Relaxed point defects in Ca4GeN4 (P21/c)

Each is one defect in a periodic cell, named by the atoms that it adds and removes. Nearby atoms may have rearranged, and its site needn't be the most stable one. Unless it was free, the lattice is the bulk crystal's, which may come from another functional.

Cr in place of one Ge atom (Ca32CrGe7N32, atomic moments summing to 1.6 μB), loosely relaxed in r2SCAN:
72
Lattice="9.232 -6.027 0.011 -9.232 -6.027 -0.011 4.9414 0 -9.947" pbc="T T T"
N 5.679 -7.518 -9.804
N 5.679 -1.486 -9.807
Ca 0.819 -7.573 -9.514
Ca 10.049 -7.565 -9.495
Ge 2.554 -5.189 -9.423
Ge 11.789 -5.183 -9.408
N -1.108 -6.137 -8.861
N 1.577 -9.71 -8.78
N 8.119 -6.127 -8.844
N 1.574 -3.684 -8.796
Ca 3.906 -8.574 -8.736
Ca 3.905 -2.554 -8.746
Ca -3.615 -5.531 -8.415
Ca 5.604 -5.522 -8.401
N 2.488 -6.548 -8.082
N 11.735 -6.55 -8.071
Ca -2.167 -8.108 -7.671
Ca 7.086 -8.102 -7.683
Ca 0.351 -5.095 -7.262
Ca 9.584 -5.09 -7.242
N 4.898 -9.534 -6.795
N 4.922 -3.544 -6.841
Ca 1.827 -8.535 -6.514
Ca 1.795 -2.502 -6.526
Ca 3.513 -11.585 -6.173
N -3.401 -6.692 -6.153
Ca 3.508 -5.567 -6.175
N -0.723 -9.155 -6.074
N 5.822 -6.728 -6.139
N -0.695 -3.119 -6.092
Cr 4.873 -8.187 -5.507
Ge 4.855 -2.172 -5.506
Ca 6.587 -4.566 -5.404
Ca -2.629 -4.549 -5.422
N 1.724 -10.532 -5.116
N 1.736 -4.504 -5.119
N 3.246 -7.563 -4.819
N 3.209 -1.525 -4.829
Ca -1.654 -7.5 -4.552
Ca 7.582 -7.509 -4.545
Ge 0.085 -3.856 -4.455
Ge 0.077 -9.885 -4.445
N 5.655 -8.91 -3.912
N 5.656 -2.908 -3.881
Ca 1.435 -6.499 -3.777
N -0.898 -5.359 -3.825
N 8.323 -5.361 -3.806
Ca 1.425 -0.467 -3.775
Ca 3.139 -9.548 -3.427
Ca 3.153 -3.529 -3.427
N 0.013 -8.52 -3.106
N 0.02 -2.496 -3.112
Ca -4.635 -6.968 -2.701
Ca 4.587 -6.96 -2.693
Ca -2.131 -3.954 -2.304
Ca 7.102 -3.955 -2.274
N -6.778 -5.507 -1.886
N 2.438 -5.503 -1.865
Ca -0.684 -6.541 -1.552
Ca 8.557 -6.534 -1.546
Ca 1.042 -9.508 -1.204
Ca 1.036 -3.475 -1.204
N 3.37 -2.345 -1.16
N 3.372 -8.371 -1.148
N -3.188 -5.926 -1.102
N 6.044 -5.924 -1.084
Ge -6.846 -6.869 -0.546
Ge 2.383 -6.867 -0.531
Ca -5.111 -4.485 -0.442
Ca 4.128 -4.488 -0.435
N -0.743 -4.539 -0.153
N -0.735 -10.567 -0.145

Cr in place of one Ge atom (Ca32CrGe7N32, charge +1, atomic moments summing to 0.8 μB), loosely relaxed in r2SCAN:
72
Lattice="9.232 -6.027 0.011 -9.232 -6.027 -0.011 4.9414 0 -9.947" pbc="T T T"
N 5.685 -7.529 -9.787
N 5.684 -1.5 -9.826
Ca 0.827 -7.567 -9.531
Ca 10.056 -7.571 -9.492
Ge 2.553 -5.186 -9.426
Ge 11.791 -5.184 -9.394
N -1.108 -6.147 -8.871
N 1.579 -9.707 -8.765
N 8.114 -6.146 -8.823
N 1.573 -3.687 -8.79
Ca 3.901 -2.555 -8.756
Ca 3.899 -8.569 -8.722
Ca -3.593 -5.587 -8.447
Ca 5.6 -5.511 -8.422
N 2.498 -6.55 -8.088
N 11.726 -6.553 -8.063
Ca -2.149 -8.132 -7.689
Ca 7.075 -8.1 -7.668
Ca 0.341 -5.101 -7.265
Ca 9.588 -5.103 -7.232
N 4.928 -3.556 -6.851
N 4.869 -9.444 -6.707
Ca 1.803 -8.536 -6.532
Ca 1.789 -2.503 -6.53
Ca 3.511 -11.593 -6.172
N -3.399 -6.689 -6.179
Ca 3.499 -5.533 -6.194
N -0.719 -9.156 -6.077
N 5.774 -6.766 -6.109
N -0.709 -3.124 -6.087
Cr 4.85 -8.167 -5.459
Ge 4.86 -2.173 -5.521
Ca -2.638 -4.559 -5.422
Ca 6.593 -4.563 -5.413
N 1.73 -10.524 -5.116
N 1.731 -4.51 -5.11
N 3.291 -7.554 -4.856
N 3.214 -1.529 -4.842
Ca -1.644 -7.505 -4.558
Ca 7.597 -7.496 -4.545
Ge 0.079 -3.856 -4.451
Ge 0.08 -9.884 -4.449
N 5.635 -8.861 -3.981
N 5.671 -2.906 -3.898
Ca 1.416 -6.481 -3.765
N 8.32 -5.355 -3.812
N -0.92 -5.349 -3.819
Ca 1.431 -0.473 -3.78
Ca 3.095 -9.571 -3.408
Ca 3.178 -3.521 -3.428
N 0.044 -8.515 -3.115
N -0.002 -2.492 -3.112
Ca -4.622 -6.963 -2.713
Ca 4.588 -6.929 -2.653
Ca -2.107 -3.938 -2.274
Ca 7.1 -3.948 -2.272
N -6.783 -5.504 -1.891
N 2.466 -5.524 -1.867
Ca -0.691 -6.557 -1.545
Ca 8.551 -6.54 -1.545
Ca 1.035 -9.511 -1.19
N 3.384 -8.375 -1.164
Ca 1.042 -3.484 -1.222
N 3.378 -2.353 -1.177
N -3.179 -5.918 -1.111
N 6.041 -5.907 -1.077
Ge -6.836 -6.88 -0.561
Ge 2.391 -6.88 -0.521
Ca -5.112 -4.492 -0.441
Ca 4.117 -4.486 -0.406
N -0.739 -4.546 -0.162
N -0.729 -10.571 -0.118

Cr in place of one Ge atom (Ca80CrGe19N80, charge +2), relaxed in r2SCAN:
180
Lattice="-4.9414 6.027 9.947 9.232 12.054 0.011 -4.2906 12.054 -9.958" pbc="T T T"
N 1.567 20.429 -8.777
Ca 3.888 21.55 -8.739
Ca -3.609 12.481 -8.443
N 2.491 17.565 -8.064
Ca -2.14 16.015 -7.689
Ca 0.361 19.027 -7.236
N 4.925 20.595 -6.834
N -4.398 14.706 -6.668
Ca 1.812 15.584 -6.511
Ca 1.788 21.61 -6.51
Ca 3.515 18.552 -6.158
Ca 3.487 24.56 -6.153
N -3.415 11.428 -6.148
N -0.738 14.967 -6.072
N -3.475 17.321 -6.051
N -0.724 20.995 -6.059
Ge 4.851 21.954 -5.496
Ca -2.642 7.506 -5.403
Ca -2.617 13.522 -5.412
Cr -4.385 15.955 -5.447
Ca -2.63 19.576 -5.402
N 1.713 13.585 -5.106
N 1.73 19.617 -5.105
N 1.728 25.649 -5.109
N 3.209 16.557 -4.812
N 3.202 22.596 -4.822
Ca -1.659 10.589 -4.53
Ca -1.589 16.631 -4.53
Ge 0.082 8.21 -4.43
Ge 0.075 14.23 -4.435
Ge 0.083 20.266 -4.436
N -3.598 15.299 -4.01
N -3.579 9.172 -3.884
N 5.657 15.179 -3.859
N -0.9 6.706 -3.801
Ca 1.431 11.594 -3.759
N -0.949 12.754 -3.81
Ca 1.443 17.629 -3.76
N -0.911 18.756 -3.833
Ca 1.412 23.637 -3.76
Ca -6.178 14.531 -3.393
Ca 3.161 14.552 -3.416
Ca 3.145 20.59 -3.418
N 0.011 9.583 -3.098
N -0.016 15.592 -3.091
N 0.009 21.618 -3.091
Ca -4.645 11.119 -2.688
Ca 4.595 11.129 -2.677
Ca 4.597 17.152 -2.683
Ca -4.649 17.22 -2.646
Ca -2.13 8.116 -2.278
Ca 7.102 14.146 -2.258
Ca -2.121 20.167 -2.269
Ca -2.09 14.141 -2.222
N 2.447 12.584 -1.854
N -6.753 18.592 -1.9
N 2.441 18.613 -1.856
N 2.452 24.648 -1.869
N 2.423 6.545 -1.827
Ca -0.676 5.527 -1.543
Ca -0.678 11.535 -1.531
Ca -0.659 17.587 -1.521
Ca -0.695 23.592 -1.53
Ca 1.035 8.593 -1.199
Ca 1.051 14.615 -1.185
N -5.841 15.746 -1.199
Ca 1.044 20.644 -1.184
Ca 1.021 26.648 -1.177
N 3.368 9.716 -1.146
N -3.196 12.193 -1.1
N 6.056 12.178 -1.068
N 3.369 15.744 -1.149
N -3.184 18.185 -1.088
N 6.049 18.193 -1.078
N 3.364 21.778 -1.149
N -3.202 24.216 -1.085
Ge 2.372 5.185 -0.496
Ge 2.383 11.219 -0.518
Ge -6.839 17.235 -0.549
Ge 2.386 17.249 -0.517
Ge 2.382 23.281 -0.52
Ca 4.105 7.576 -0.404
Ca -5.116 13.601 -0.415
Ca 4.12 13.604 -0.414
Ca -5.107 19.637 -0.421
Ca 4.117 19.634 -0.427
N -0.726 1.49 -0.09
N -0.743 7.524 -0.14
N -0.748 13.555 -0.149
N -0.741 19.577 -0.136
N -0.752 25.597 -0.139
N -8.487 16.584 0.124
N 0.726 4.529 0.197
N 0.734 10.572 0.158
N 0.74 16.601 0.158
N 0.735 22.635 0.152
Ca -4.128 10.523 0.437
Ca 5.099 16.552 0.445
Ge -2.394 6.88 0.532
Ca 5.107 10.516 0.451
Ge -2.393 12.907 0.541
Ca -4.118 16.543 0.459
Ge -2.383 18.927 0.543
Ca -4.122 22.571 0.456
Ge -2.396 24.951 0.541
Ge 6.844 12.899 0.566
N -6.057 11.96 1.099
N 3.181 11.953 1.111
N -6.063 17.976 1.087
N 3.185 17.983 1.108
Ca -1.068 3.501 1.216
N 3.155 5.918 1.156
N -3.372 8.379 1.173
Ca -1.046 9.515 1.216
N -3.373 14.408 1.171
N 5.874 14.407 1.21
Ca -1.042 15.541 1.215
N -3.374 20.427 1.166
Ca -1.039 21.565 1.21
Ca 0.641 6.573 1.516
Ca 0.667 12.571 1.552
Ca 0.679 18.603 1.561
Ca 0.669 24.62 1.56
N -2.435 5.513 1.875
N -2.45 11.538 1.87
N 6.786 11.533 1.896
N -2.455 17.57 1.884
Ca 2.127 9.981 2.285
Ca -7.104 15.986 2.294
Ca 2.117 16.008 2.29
Ca 2.12 22.036 2.297
Ca -4.601 12.999 2.707
Ca 4.618 12.972 2.717
Ca -4.585 19.014 2.698
Ca 4.614 19.029 2.704
N -0.023 8.486 3.119
N -0.029 14.549 3.12
N -0.027 20.577 3.121
Ca -3.175 9.57 3.434
Ca -3.14 15.583 3.449
Ca 6.033 15.57 3.415
Ca -1.461 6.55 3.755
N 0.885 11.37 3.819
Ca -1.435 12.521 3.784
N 0.9 17.416 3.83
Ca -1.429 18.549 3.791
N 0.896 23.446 3.83
N -5.657 14.973 3.888
N 3.576 14.964 3.888
N 3.579 20.989 3.903
Ge -0.098 9.874 4.456
Ca 1.638 13.524 4.548
Ge -0.085 15.915 4.458
Ge -0.083 21.941 4.458
Ca 1.645 19.556 4.56
N -3.215 7.536 4.836
N -3.211 13.588 4.847
N -1.649 4.467 5.048
N -1.745 10.522 5.125
N -1.729 16.564 5.14
Ca 2.625 10.589 5.428
Ca 2.636 16.609 5.422
Ca 2.637 22.645 5.429
Ge -4.864 8.203 5.518
Ge 4.363 14.226 5.515
N 0.698 9.131 6.081
N 3.385 12.727 6.149
N 0.718 15.18 6.086
Ca -3.554 5.585 6.188
Ca -3.518 11.6 6.187
N 3.402 18.749 6.175
Ca -1.819 8.551 6.537
Ca -1.786 14.564 6.532
N 4.364 15.597 6.845
N -4.909 9.562 6.86
Ca -0.359 11.12 7.279
Ca 2.147 14.122 7.685
Ca 3.58 17.567 8.429
Ca -3.902 8.574 8.77
N -1.588 9.713 8.828

O in place of one N atom (Ca32Ge8N31O, charge -1), relaxed in r2SCAN:
72
Lattice="9.232 -6.027 0.011 -9.232 -6.027 -0.011 4.9414 0 -9.947" pbc="T T T"
N 5.725 -7.536 -9.798
N 5.648 -1.501 -9.802
Ca 0.792 -7.593 -9.49
Ca 10.08 -7.581 -9.508
Ge 2.584 -5.257 -9.364
Ge 11.788 -5.169 -9.409
N 8.171 -6.152 -8.856
N -1.117 -6.119 -8.884
N 1.568 -9.706 -8.783
N 1.566 -3.723 -8.836
Ca 3.886 -2.564 -8.771
Ca 3.902 -8.55 -8.748
Ca -3.623 -5.51 -8.415
Ca 5.723 -5.479 -8.421
N 11.743 -6.532 -8.068
N 2.45 -6.564 -7.978
Ca -2.165 -8.084 -7.708
Ca 7.045 -8.139 -7.675
Ca 0.318 -5.093 -7.267
Ca 9.599 -5.058 -7.242
N 4.903 -3.498 -6.857
N 4.881 -9.488 -6.801
Ca 1.919 -8.505 -6.495
Ca 1.824 -2.506 -6.526
N 5.881 -6.576 -6.265
N -3.372 -6.685 -6.21
Ca 3.54 -5.531 -6.168
Ca 3.539 -11.555 -6.123
N -0.714 -9.107 -6.087
N -0.731 -3.12 -6.085
Ge 4.86 -2.132 -5.53
Ge 4.996 -8.069 -5.434
Ca 6.592 -4.488 -5.424
Ca -2.802 -4.569 -5.285
N 1.714 -10.511 -5.123
N 1.74 -4.452 -5.098
N 3.199 -1.515 -4.854
N 3.291 -7.482 -4.767
Ca 7.684 -7.391 -4.654
Ca -1.65 -7.455 -4.559
Ge 0.079 -9.841 -4.456
Ge 0.064 -3.831 -4.455
N 5.665 -2.866 -3.902
Ca 1.43 -6.456 -3.789
N -0.879 -5.336 -3.797
N 8.315 -5.305 -3.816
Ca 1.431 -0.444 -3.772
Ca 3.185 -9.625 -3.436
O -4.143 -4.722 -3.444
Ca 3.197 -3.44 -3.416
N 0.004 -8.485 -3.113
N -0.037 -2.439 -3.138
Ca -4.581 -6.807 -2.759
Ca 4.511 -6.825 -2.68
Ca -2.135 -9.92 -2.28
Ca -2.269 -4.14 -2.265
N 2.466 -5.521 -1.865
N -6.903 -5.508 -1.842
Ca 8.547 -6.521 -1.555
Ca -0.637 -6.569 -1.532
Ca 1.046 -9.512 -1.223
N 3.437 -8.374 -1.183
Ca 0.989 -3.475 -1.247
N 3.33 -2.352 -1.153
N 6.024 -5.879 -1.094
N -3.064 -6.098 -0.996
Ge -6.881 -6.879 -0.545
Ge 2.426 -6.891 -0.526
Ca -5.076 -4.527 -0.538
Ca 4.104 -4.465 -0.407
N -0.744 -10.542 -0.153
N -0.723 -4.58 -0.12

O in place of one N atom (Ca32Ge8N31O, atomic moments summing to 0.3 μB), relaxed in r2SCAN:
72
Lattice="9.232 -6.027 0.011 -9.232 -6.027 -0.011 4.9414 0 -9.947" pbc="T T T"
N 5.699 -7.533 -9.816
N 5.671 -1.51 -9.805
Ca 0.815 -7.579 -9.531
Ca 10.072 -7.582 -9.525
Ge 2.551 -5.203 -9.401
Ge 11.79 -5.189 -9.408
N -1.105 -6.159 -8.869
N 8.149 -6.168 -8.859
N 1.576 -9.714 -8.781
Ca 3.903 -8.582 -8.754
N 1.558 -3.704 -8.773
Ca 3.897 -2.557 -8.748
Ca -3.591 -5.541 -8.416
Ca 5.63 -5.525 -8.423
N 2.495 -6.566 -8.055
N 11.719 -6.557 -8.076
Ca -2.16 -8.126 -7.698
Ca 7.09 -8.138 -7.692
Ca 0.301 -5.109 -7.253
Ca 9.594 -5.105 -7.252
N 4.924 -3.555 -6.863
N 4.909 -9.539 -6.79
Ca 1.785 -8.53 -6.525
Ca 1.773 -2.509 -6.531
N -3.387 -6.717 -6.206
N 5.879 -6.672 -6.183
Ca 3.494 -5.513 -6.188
Ca 3.516 -11.607 -6.147
N -0.71 -9.144 -6.084
N -0.757 -3.147 -6.068
Ge 4.85 -8.104 -5.593
Ge 4.853 -2.179 -5.531
Ca 6.599 -4.538 -5.427
Ca -2.726 -4.578 -5.335
N 1.722 -10.522 -5.121
N 1.707 -4.513 -5.117
N 3.193 -1.565 -4.86
N 3.263 -7.543 -4.805
Ca -1.666 -7.488 -4.564
Ca 7.628 -7.461 -4.572
Ge 0.081 -9.871 -4.449
Ge 0.057 -3.867 -4.446
O 5.768 -8.696 -3.913
N 5.66 -2.914 -3.904
Ca 1.428 -6.503 -3.771
N -0.927 -5.351 -3.789
N 8.327 -5.344 -3.812
Ca 1.443 -0.465 -3.778
Ca 3.184 -9.615 -3.453
Ca 3.167 -3.513 -3.431
N 0.004 -8.506 -3.113
N -0.011 -2.49 -3.117
Ca -4.617 -6.922 -2.729
Ca 4.589 -6.921 -2.704
Ca -2.156 -3.964 -2.271
Ca 7.096 -3.942 -2.28
N -6.841 -5.514 -1.859
N 2.467 -5.518 -1.878
Ca -0.694 -6.553 -1.549
Ca 8.575 -6.53 -1.542
Ca 1.042 -9.514 -1.226
N 3.409 -8.383 -1.204
Ca 1.02 -3.488 -1.221
N 3.356 -2.359 -1.174
N -3.169 -5.949 -1.069
N 6.046 -5.913 -1.098
Ge -6.857 -6.89 -0.547
Ge 2.408 -6.89 -0.546
Ca -5.118 -4.516 -0.457
Ca 4.123 -4.488 -0.427
N -0.751 -4.55 -0.151
N -0.733 -10.568 -0.137

O in place of one N atom (Ca80Ge20N79O, charge +1), relaxed in r2SCAN:
180
Lattice="-4.9414 6.027 9.947 9.232 12.054 0.011 -4.2906 12.054 -9.958" pbc="T T T"
N 1.571 20.424 -8.789
Ca 3.896 21.553 -8.748
Ca -3.609 12.541 -8.42
Ca -2.138 16.007 -7.692
Ca 0.351 19.02 -7.255
N -4.329 14.546 -6.802
N 4.921 20.584 -6.838
Ca 1.8 15.58 -6.517
Ca 1.794 21.603 -6.519
Ca 3.511 18.545 -6.168
Ca 3.495 24.559 -6.179
N -3.396 11.401 -6.131
N -0.743 14.96 -6.058
N -3.375 17.411 -6.126
N -0.712 20.996 -6.073
Ge -4.415 15.964 -5.597
Ge 4.855 21.94 -5.495
Ca -2.642 7.5 -5.411
Ca -2.638 13.525 -5.409
Ca -2.636 19.571 -5.418
N 1.713 13.584 -5.109
N 1.731 19.608 -5.115
N 1.729 25.638 -5.12
N 3.204 16.552 -4.821
N 3.206 22.585 -4.824
Ca -1.659 10.584 -4.529
Ca -1.638 16.633 -4.544
Ge 0.081 8.205 -4.438
Ge 0.07 14.231 -4.435
Ge 0.085 20.26 -4.446
N -3.58 9.15 -3.879
O -3.545 15.226 -3.911
N 5.652 15.173 -3.868
N -0.901 6.701 -3.811
Ca 1.426 11.591 -3.767
N -0.939 12.745 -3.801
Ca 1.431 17.621 -3.77
N -0.902 18.752 -3.828
Ca 1.42 23.638 -3.773
Ca 3.161 14.548 -3.424
Ca -6.149 14.55 -3.433
Ca 3.142 20.579 -3.425
N 0.016 9.57 -3.099
N -0.027 15.592 -3.09
N 0.016 21.616 -3.102
Ca -4.649 11.104 -2.692
Ca 4.593 11.119 -2.685
Ca 4.594 17.146 -2.686
Ca -4.659 17.191 -2.701
Ca -2.126 8.102 -2.278
Ca 7.107 14.135 -2.268
Ca -2.122 20.162 -2.286
Ca -2.09 14.142 -2.24
N 2.439 6.548 -1.858
N 2.443 12.58 -1.865
N -6.761 18.595 -1.89
N 2.441 18.605 -1.863
N 2.449 24.635 -1.872
Ca -0.674 5.517 -1.541
Ca -0.68 11.531 -1.537
Ca -0.661 17.584 -1.536
Ca -0.684 23.593 -1.544
Ca 1.039 8.58 -1.195
N 3.365 9.713 -1.153
Ca 1.048 14.611 -1.193
N -5.839 15.739 -1.206
N 3.366 15.74 -1.156
Ca 1.042 20.637 -1.193
Ca 1.032 26.649 -1.19
N -3.2 12.188 -1.11
N 6.05 12.163 -1.085
N -3.182 18.179 -1.107
N 6.049 18.182 -1.079
N 3.365 21.767 -1.15
N -3.186 24.213 -1.1
Ge 2.382 5.186 -0.523
Ge 2.382 11.217 -0.525
Ge -6.836 17.233 -0.548
Ge 2.385 17.244 -0.522
Ge 2.381 23.271 -0.525
Ca 4.119 7.571 -0.429
Ca -5.122 13.596 -0.426
Ca 4.121 13.598 -0.428
Ca -5.108 19.629 -0.439
Ca 4.12 19.624 -0.429
N -0.75 13.551 -0.156
N -0.731 1.479 -0.131
N -0.739 7.512 -0.138
N -0.743 19.573 -0.144
N -0.742 25.593 -0.144
N -8.48 16.583 0.129
N 0.735 22.625 0.148
N 0.737 4.531 0.162
N 0.734 10.571 0.151
N 0.738 16.597 0.153
Ca -4.127 10.515 0.434
Ca 5.106 10.51 0.444
Ca -4.118 16.54 0.435
Ca 5.105 16.54 0.448
Ca -4.119 22.569 0.431
Ge -2.387 6.867 0.536
Ge -2.395 12.904 0.53
Ge 6.845 12.891 0.544
Ge -2.387 18.923 0.53
Ge -2.389 24.948 0.53
N 3.181 5.918 1.109
N -6.056 11.951 1.094
N 3.18 11.954 1.102
N -6.047 17.968 1.084
N 3.182 17.978 1.105
Ca -1.051 3.469 1.195
N -3.371 8.371 1.164
Ca -1.044 9.503 1.206
N -3.376 14.403 1.164
N 5.868 14.397 1.181
Ca -1.044 15.538 1.206
N -3.377 20.422 1.159
Ca -1.043 21.56 1.201
Ca 0.672 6.542 1.543
Ca 0.668 12.57 1.545
Ca 0.673 18.599 1.553
Ca 0.67 24.618 1.553
N -2.443 5.503 1.883
N -2.45 11.536 1.859
N 6.785 11.525 1.877
N -2.453 17.565 1.871
N -2.449 23.585 1.871
Ca 2.123 9.983 2.283
Ca -7.108 15.998 2.286
Ca 2.117 16.006 2.287
Ca 2.118 22.031 2.29
Ca -4.601 12.994 2.699
Ca 4.627 12.985 2.704
Ca -4.591 19.01 2.69
Ca 4.623 19.025 2.703
N -0.027 8.514 3.109
N -0.03 14.549 3.11
N -0.033 20.574 3.112
Ca -3.161 9.563 3.429
Ca -3.15 15.582 3.435
Ca 6.054 15.585 3.435
Ca -1.446 6.538 3.772
N 0.892 11.384 3.815
Ca -1.435 12.522 3.775
N 0.895 17.414 3.823
Ca -1.435 18.546 3.781
N 0.893 23.44 3.823
N -5.659 14.968 3.882
N 3.576 14.965 3.885
N 3.573 20.993 3.891
Ge -0.092 9.884 4.446
Ca 1.643 13.526 4.542
Ge -0.088 15.911 4.451
Ca 1.646 19.553 4.548
Ge -0.088 21.937 4.451
N -3.217 7.555 4.83
N -3.215 13.585 4.832
N -1.739 10.531 5.118
N -1.735 16.56 5.127
N -1.696 4.496 5.151
Ca 2.633 10.587 5.417
Ca 2.636 16.611 5.421
Ca 2.634 22.641 5.424
Ge -4.864 8.204 5.507
Ge 4.367 14.224 5.511
N 0.705 9.146 6.074
N 3.386 12.726 6.142
N 0.712 15.176 6.078
Ca -3.522 5.574 6.174
Ca -3.517 11.596 6.176
N 3.395 18.75 6.151
Ca -1.803 8.545 6.522
Ca -1.798 14.559 6.524
N -4.918 9.563 6.848
N 4.34 15.589 6.846
Ca -0.352 11.124 7.259
Ca 2.159 14.129 7.678
Ca 3.607 17.565 8.416
Ca -3.898 8.574 8.75
N -1.577 9.71 8.797

O in place of one N atom (Ca32Ge8N31O, atomic moments summing to 0.3 μB), relaxed in HSE06:
72
Lattice="9.232 -6.027 0.011 -9.232 -6.027 -0.011 4.9414 0 -9.947" pbc="T T T"
N 5.708 -7.537 -9.814
N 5.677 -1.514 -9.807
Ca 0.82 -7.584 -9.523
Ca 10.075 -7.582 -9.523
Ge 2.548 -5.205 -9.405
Ge 11.783 -5.186 -9.415
N -1.107 -6.166 -8.875
N 8.149 -6.173 -8.868
N 1.577 -9.718 -8.786
Ca 3.911 -8.59 -8.754
N 1.56 -3.709 -8.782
Ca 3.904 -2.563 -8.749
Ca -3.597 -5.554 -8.426
Ca 5.631 -5.529 -8.425
N 2.498 -6.561 -8.062
N 11.72 -6.545 -8.083
Ca -2.158 -8.124 -7.692
Ca 7.096 -8.124 -7.678
Ca 0.304 -5.105 -7.264
Ca 9.593 -5.098 -7.263
N 4.918 -3.543 -6.85
N 4.914 -9.528 -6.775
Ca 1.793 -8.532 -6.522
Ca 1.772 -2.517 -6.528
Ca 3.511 -11.611 -6.15
N -3.387 -6.717 -6.205
N 5.873 -6.671 -6.185
Ca 3.482 -5.513 -6.193
N -0.71 -9.148 -6.08
N -0.753 -3.153 -6.064
Ge 4.857 -8.095 -5.585
Ge 4.857 -2.17 -5.526
Ca -2.72 -4.582 -5.353
Ca 6.591 -4.537 -5.422
N 1.719 -10.519 -5.119
N 1.7 -4.513 -5.115
N 3.197 -1.564 -4.866
N 3.273 -7.541 -4.802
Ca -1.658 -7.491 -4.56
Ca 7.64 -7.46 -4.57
Ge 0.075 -9.879 -4.458
Ge 0.057 -3.87 -4.45
O 5.773 -8.679 -3.922
N 5.654 -2.898 -3.906
Ca 1.438 -6.495 -3.766
N -0.927 -5.347 -3.793
N 8.331 -5.343 -3.815
Ca 1.449 -0.462 -3.777
Ca 3.161 -9.603 -3.455
Ca 3.158 -3.503 -3.438
N 0.009 -8.518 -3.126
N -0.005 -2.499 -3.125
Ca -4.613 -6.916 -2.723
Ca 4.587 -6.919 -2.689
Ca -2.152 -3.98 -2.273
Ca 7.096 -3.946 -2.294
N 2.463 -5.53 -1.866
N -6.86 -5.522 -1.845
Ca -0.691 -6.553 -1.543
Ca 8.582 -6.524 -1.535
Ca 1.027 -9.514 -1.221
N 3.405 -8.384 -1.203
Ca 1.018 -3.487 -1.219
N 3.359 -2.352 -1.175
N -3.167 -5.951 -1.062
N 6.047 -5.905 -1.095
Ge -6.855 -6.897 -0.543
Ge 2.412 -6.898 -0.54
Ca -5.128 -4.516 -0.458
Ca 4.113 -4.486 -0.43
N -0.742 -10.572 -0.133
N -0.755 -4.557 -0.148

O in place of one N atom (Ca32Ge8N31O, charge -1), relaxed in HSE06:
72
Lattice="9.232 -6.027 0.011 -9.232 -6.027 -0.011 4.9414 0 -9.947" pbc="T T T"
N 5.732 -7.542 -9.798
N 5.654 -1.505 -9.805
Ca 0.8 -7.589 -9.492
Ca 10.082 -7.579 -9.514
Ge 2.582 -5.249 -9.367
Ge 11.781 -5.163 -9.416
N 8.17 -6.161 -8.862
N -1.12 -6.132 -8.887
N 1.571 -9.705 -8.786
N 1.573 -3.72 -8.835
Ca 3.9 -2.57 -8.767
Ca 3.912 -8.553 -8.747
Ca -3.63 -5.523 -8.424
Ca 5.715 -5.493 -8.422
N 11.745 -6.525 -8.082
N 2.455 -6.555 -7.988
Ca -2.167 -8.082 -7.692
Ca 7.049 -8.137 -7.668
Ca 0.314 -5.087 -7.279
Ca 9.606 -5.055 -7.251
N 4.872 -9.477 -6.789
N 4.901 -3.493 -6.846
Ca 1.926 -8.505 -6.49
Ca 1.821 -2.508 -6.517
N 5.88 -6.583 -6.261
N -3.382 -6.688 -6.212
Ca 3.53 -5.53 -6.174
Ca 3.53 -11.558 -6.124
N -0.714 -9.118 -6.083
N -0.732 -3.123 -6.075
Ge 4.859 -2.128 -5.527
Ge 4.996 -8.063 -5.433
Ca 6.585 -4.491 -5.424
Ca -2.808 -4.574 -5.291
N 1.714 -10.504 -5.119
N 1.731 -4.453 -5.095
N 3.204 -1.513 -4.859
N 3.302 -7.478 -4.762
Ca -1.645 -7.454 -4.563
Ca 7.689 -7.39 -4.643
Ge 0.079 -9.842 -4.463
Ge 0.059 -3.836 -4.456
N 5.661 -2.855 -3.908
Ca 1.44 -6.452 -3.785
N -0.874 -5.336 -3.798
N 8.324 -5.3 -3.819
Ca 1.445 -0.435 -3.771
O -4.142 -4.72 -3.455
Ca 3.199 -9.623 -3.439
Ca 3.191 -3.432 -3.425
N 0.011 -8.493 -3.121
N -0.029 -2.446 -3.147
Ca -4.576 -6.795 -2.755
Ca 4.511 -6.835 -2.667
Ca -2.274 -4.148 -2.278
Ca 7.095 -3.898 -2.286
N 2.46 -5.529 -1.851
N -6.915 -5.515 -1.827
Ca 8.555 -6.517 -1.552
Ca -0.631 -6.564 -1.523
Ca 1.035 -9.514 -1.223
N 3.43 -8.376 -1.18
Ca 0.98 -3.474 -1.248
N 3.329 -2.345 -1.159
N 6.023 -5.87 -1.091
N -3.064 -6.086 -0.989
Ge -6.879 -6.885 -0.54
Ge 2.428 -6.898 -0.522
Ca -5.082 -4.53 -0.535
Ca 4.099 -4.463 -0.411
N -0.753 -10.544 -0.151
N -0.726 -4.583 -0.113
